Relaxed crystal structures

Nb3As5O15 (Pnc2), relaxed in r2SCAN+rVV10:
{"group": "Pnc2", "cell": {"a": 22.072, "b": 5.189, "c": 5.391}, "sites": [["As", "2a", 0, 0, 0], ["As", "4c", 0.2533, 0.0821, 0.1106], ["As", "4c", 0.3688, 0.6056, 0.1874], ["Nb", "2b", 0.5, 0, 0.3117], ["Nb", "4c", 0.11, 0.0068, 0.6316], ["O", "2a", 0, 0, 0.6822], ["O", "4c", 0.0957, 0.7065, 0.8522], ["O", "4c", 0.0815, 0.1858, 0.9549], ["O", "4c", 0.1891, 0.0654, 0.6426], ["O", "4c", 0.3199, 0.6573, 0.5471], ["O", "4c", 0.29, 0.2173, 0.3788], ["O", "4c", 0.4155, 0.6667, 0.868], ["O", "4c", 0.4744, 0.2446, 0.5999]]}

Ta3Sb5O15 (Pnc2), relaxed in r2SCAN+rVV10:
{"group": "Pnc2", "cell": {"a": 22.415, "b": 5.292, "c": 5.567}, "sites": [["Sb", "2a", 0, 0, 0], ["Sb", "4c", 0.247, 0.0502, 0.0772], ["Sb", "4c", 0.3715, 0.565, 0.153], ["Ta", "2b", 0.5, 0, 0.2605], ["Ta", "4c", 0.1043, 0.004, 0.6113], ["O", "2a", 0, 0, 0.6466], ["O", "4c", 0.0874, 0.7682, 0.8906], ["O", "4c", 0.0806, 0.2399, 0.8833], ["O", "4c", 0.1832, 0.0486, 0.6126], ["O", "4c", 0.3185, 0.6764, 0.4903], ["O", "4c", 0.2866, 0.2159, 0.3505], ["O", "4c", 0.417, 0.6455, 0.8123], ["O", "4c", 0.4776, 0.2477, 0.5397]]}

Bi5Ta3O15 (Pnc2), relaxed in r2SCAN+rVV10:
{"group": "Pnc2", "cell": {"a": 21.544, "b": 5.438, "c": 5.506}, "sites": [["Bi", "2a", 0, 0, 0], ["Bi", "4c", 0.257, 0.0097, 0.0588], ["Bi", "4c", 0.3762, 0.5212, 0.0176], ["Ta", "2b", 0.5, 0, 0.0861], ["Ta", "4c", 0.1087, 0.0008, 0.581], ["O", "2a", 0, 0, 0.6134], ["O", "4c", 0.0903, 0.7768, 0.8686], ["O", "4c", 0.0876, 0.2538, 0.8386], ["O", "4c", 0.1913, 0.0097, 0.5821], ["O", "4c", 0.3066, 0.7489, 0.3238], ["O", "4c", 0.3081, 0.2445, 0.3133], ["O", "4c", 0.4114, 0.5903, 0.6331], ["O", "4c", 0.4813, 0.2455, 0.3631]]}

Nb3Sb5O15 (Pnc2), relaxed in r2SCAN+rVV10:
{"group": "Pnc2", "cell": {"a": 22.343, "b": 5.315, "c": 5.588}, "sites": [["Sb", "2a", 0, 0, 0], ["Sb", "4c", 0.2465, 0.0519, 0.0774], ["Sb", "4c", 0.3712, 0.5667, 0.1511], ["Nb", "2b", 0.5, 0, 0.2489], ["Nb", "4c", 0.1044, 0.0033, 0.6088], ["O", "2a", 0, 0, 0.6489], ["O", "4c", 0.0874, 0.769, 0.8936], ["O", "4c", 0.081, 0.2384, 0.8875], ["O", "4c", 0.1833, 0.0476, 0.6144], ["O", "4c", 0.3182, 0.6744, 0.4915], ["O", "4c", 0.2863, 0.215, 0.3513], ["O", "4c", 0.4172, 0.6497, 0.8154], ["O", "4c", 0.4767, 0.2499, 0.5415]]}
